Relaxed structures: R32 Ni3S2(10-11) on Fm-3m TbN(100)

4 cells of Ni3S2(10-11) on 5 of TbN(100), with [01-1-1] along [01-3]; the film is strained by −2.9% and −3.8% in the plane and +3.7% along its normal. The learned potential PET-MAD placed the film on the substrate, for up to three pairs of terminations. DFT then relaxed up to 6 Å on each side of the interface, with the rest of the substrate held and the rest of the film rigid, and the same atoms of each slab alone.

The interface (45 N, 36 Ni, 24 S and 45 Tb atoms), relaxed in r2SCAN+rVV10:
150
Lattice="3.4758 6.9516 0 -6.9516 3.4758 0 0 0 46.08" pbc="T T F"
N -1.743 1.734 6.789
Tb -3.476 3.474 6.756
Tb 0 3.474 6.756
N -5.219 5.21 6.789
N -1.743 5.21 6.789
N 1.733 5.21 6.789
Tb -3.476 6.95 6.756
Tb 0 6.95 6.756
N -1.743 8.686 6.789
Tb -3.476 10.425 6.756
Tb -1.734 1.739 9.129
N -3.481 3.474 9.112
N -0.005 3.474 9.112
Tb -5.21 5.214 9.129
Tb -1.734 5.214 9.129
Tb 1.742 5.214 9.129
N -3.481 6.95 9.112
N -0.005 6.95 9.112
N 3.47 6.95 9.112
Tb -1.734 8.69 9.129
Tb 0 0 11.572
N -1.738 1.738 11.572
Tb -3.476 3.476 11.572
Tb 0 3.476 11.572
N -5.214 5.214 11.572
N -1.738 5.214 11.572
N 1.738 5.214 11.572
Tb -3.476 6.952 11.572
Tb 0 6.952 11.572
N -1.738 8.69 11.572
N 0 0 14.03
Tb -1.738 1.738 14.03
N -3.476 3.476 14.03
N 0 3.476 14.03
Tb -5.214 5.214 14.03
Tb -1.738 5.214 14.03
Tb 1.738 5.214 14.03
N -3.476 6.952 14.03
N 0 6.952 14.03
Tb -1.738 8.69 14.03
Tb 0 0 16.487
N -1.738 1.738 16.487
Tb -3.476 3.476 16.487
Tb 0 3.476 16.487
N -5.214 5.214 16.487
N -1.738 5.214 16.487
N 1.738 5.214 16.487
Tb -3.476 6.952 16.487
Tb 0 6.952 16.487
N -1.738 8.69 16.487
N 0 0 18.945
Tb -1.738 1.738 18.945
N -3.476 3.476 18.945
N 0 3.476 18.945
Tb -5.214 5.214 18.945
Tb -1.738 5.214 18.945
Tb 1.738 5.214 18.945
N -3.476 6.952 18.945
N 0 6.952 18.945
Tb -1.738 8.69 18.945
Tb 0 0 21.403
N -1.738 1.738 21.403
Tb -3.476 3.476 21.403
Tb 0 3.476 21.403
N -5.214 5.214 21.403
N -1.738 5.214 21.403
N 1.738 5.214 21.403
Tb -3.476 6.952 21.403
Tb 0 6.952 21.403
N -1.738 8.69 21.403
Tb -5.219 5.228 23.846
N 0.002 6.946 23.843
N 3.451 6.949 23.843
Tb -1.751 8.691 23.83
Tb -1.735 1.75 23.859
N -3.46 3.492 23.887
N -0.018 3.481 23.889
Tb -1.736 5.207 23.883
Tb 1.731 5.207 23.868
N -3.473 6.946 23.89
N -5.227 5.172 26.125
N -1.759 8.724 26.112
N -1.748 1.738 26.213
N 1.716 5.187 26.223
Tb 0.001 6.995 26.222
Tb -3.585 3.497 26.287
N -1.689 5.302 26.306
Tb -3.442 6.963 26.309
Tb -3.455 10.404 26.264
Tb 0.004 3.423 26.352
Ni -2.093 1.832 28.102
Ni 1.754 4.902 28.146
Ni -1.34 5.569 28.287
S -5.238 6.223 28.868
S -0.273 7.541 28.942
S -2.162 3.789 28.998
S -3.494 9.477 28.965
Ni 0.111 1.225 29.058
Ni -0.136 3.478 29.779
Ni -3.681 5.052 29.866
Ni 1.596 6.772 29.855
Ni -1.884 8.492 30.017
Ni -1.477 5.09 30.887
S -0.95 1.624 31.007
S -4.485 3.323 31.018
S 0.696 5.137 31.04
Ni -4.956 6.843 30.98
S -2.786 6.794 31.021
Ni 0.327 8.505 30.989
Ni -3.186 10.241 31.088
Ni -3.656 2.919 33.029
S -1.907 4.219 33.044
Ni 1.536 4.658 33.037
Ni -1.93 6.385 33.025
S -0.171 7.7 33.045
Ni -0.184 1.19 33.051
S -5.383 5.962 33.054
S -3.66 9.427 33.078
Ni -0.213 3.347 34.099
Ni -3.689 5.085 34.099
Ni 1.525 6.823 34.099
Ni -1.951 8.561 34.099
S -1.054 1.642 35.147
S -4.53 3.379 35.147
S 0.684 5.117 35.147
S -2.792 6.855 35.147
Ni -3.23 1.627 35.16
Ni -6.706 3.365 35.16
Ni -1.492 5.103 35.16
Ni -4.968 6.841 35.16
Ni -0.23 1.27 37.161
Ni -3.706 3.008 37.161
S -1.927 4.283 37.2
Ni 1.508 4.745 37.161
S -5.403 6.02 37.2
Ni -1.968 6.483 37.161
S -0.189 7.758 37.2
S -3.665 9.496 37.2
Ni -0.215 3.397 38.28
Ni -3.691 5.135 38.28
Ni 1.522 6.873 38.28
Ni -1.953 8.611 38.28
Ni -3.164 1.752 39.2
Ni -6.64 3.49 39.2
Ni -1.426 5.228 39.2
Ni -4.902 6.965 39.2
S -1.035 1.661 39.355
S -4.511 3.399 39.355
S 0.703 5.136 39.355
S -2.773 6.874 39.355

The strained slab of R32 Ni3S2(10-11) alone (36 Ni and 24 S atoms), relaxed in r2SCAN+rVV10:
60
Lattice="3.4758 6.9516 0 -6.9516 3.4758 0 0 0 24" pbc="T T F"
S -1.902 4.261 6.741
S -5.378 5.999 6.742
S -0.164 7.737 6.741
S -3.64 9.475 6.741
Ni -0.076 1.169 6.897
Ni -3.551 2.906 6.897
Ni 1.662 4.644 6.896
Ni -1.814 6.382 6.897
Ni -0.208 3.362 7.82
Ni -3.684 5.1 7.82
Ni 1.53 6.838 7.82
Ni -1.946 8.576 7.82
S -1.048 1.633 8.89
S -4.523 3.371 8.89
Ni -1.495 5.06 8.936
S 0.69 5.109 8.89
Ni -4.971 6.797 8.935
S -2.785 6.847 8.89
Ni 0.243 8.536 8.936
Ni -3.233 10.274 8.936
Ni -0.213 1.216 10.932
Ni -3.689 2.954 10.932
Ni 1.525 4.692 10.932
Ni -1.951 6.43 10.932
S -1.936 4.251 10.96
S -5.412 5.989 10.96
S -0.198 7.727 10.96
S -3.674 9.465 10.96
Ni -0.238 3.386 12
Ni -3.714 5.124 12
Ni 1.5 6.862 12
Ni -1.976 8.6 12
S -1.079 1.681 13.048
S -4.555 3.419 13.048
S 0.659 5.157 13.048
S -2.817 6.895 13.048
Ni -3.255 1.667 13.061
Ni -6.731 3.404 13.061
Ni -1.517 5.142 13.061
Ni -4.993 6.88 13.061
Ni -0.255 1.309 15.063
Ni -3.731 3.047 15.063
S -1.952 4.322 15.101
Ni 1.483 4.785 15.063
S -5.428 6.06 15.101
Ni -1.993 6.523 15.063
S -0.214 7.798 15.101
S -3.69 9.536 15.101
Ni -0.24 3.436 16.181
Ni -3.716 5.174 16.181
Ni 1.498 6.912 16.181
Ni -1.978 8.65 16.181
Ni -3.189 1.791 17.101
Ni -6.665 3.529 17.101
Ni -1.451 5.267 17.101
Ni -4.927 7.005 17.101
S -1.06 1.7 17.256
S -4.536 3.438 17.256
S 0.678 5.176 17.256
S -2.798 6.914 17.256
